Relaxed crystal structures

KBaBr3 (R-3), relaxed in r2SCAN:
{"group": "R-3", "cell": {"a": 8.316, "c": 21.436}, "sites": [["K", "6c", 0, 0, 0.1428], ["Ba", "6c", 0, 0, 0.3517], ["Br", "18f", 0.0103, 0.2977, 0.2511]]}

RbSrCl3 (R-3), relaxed in r2SCAN:
{"group": "R-3", "cell": {"a": 7.682, "c": 21.309}, "sites": [["Rb", "6c", 0, 0, 0.1399], ["Sr", "6c", 0, 0, 0.3435], ["Cl", "18f", 0.0207, 0.3948, 0.9233]]}

NaCaCl3 (R-3), relaxed in r2SCAN:
{"group": "R-3", "cell": {"a": 6.982, "c": 18.814}, "sites": [["Na", "6c", 0, 0, 0.1465], ["Ca", "6c", 0, 0, 0.3455], ["Cl", "18f", 0.0113, 0.3096, 0.2514]]}

RbBaI3 (R-3), relaxed in r2SCAN:
{"group": "R-3", "cell": {"a": 9, "c": 23.98}, "sites": [["Rb", "6c", 0, 0, 0.1417], ["Ba", "6c", 0, 0, 0.3452], ["I", "18f", 0.0244, 0.3851, 0.9184]]}

NaCaBr3 (R-3), relaxed in r2SCAN:
{"group": "R-3", "cell": {"a": 7.354, "c": 20.055}, "sites": [["Na", "6c", 0, 0, 0.1483], ["Ca", "6c", 0, 0, 0.3432], ["Br", "18f", 0.0119, 0.3138, 0.2511]]}

NaSrBr3 (R-3), relaxed in r2SCAN:
{"group": "R-3", "cell": {"a": 7.647, "c": 20.214}, "sites": [["Na", "6c", 0, 0, 0.1489], ["Sr", "6c", 0, 0, 0.349], ["Br", "18f", 0.0019, 0.304, 0.7514]]}
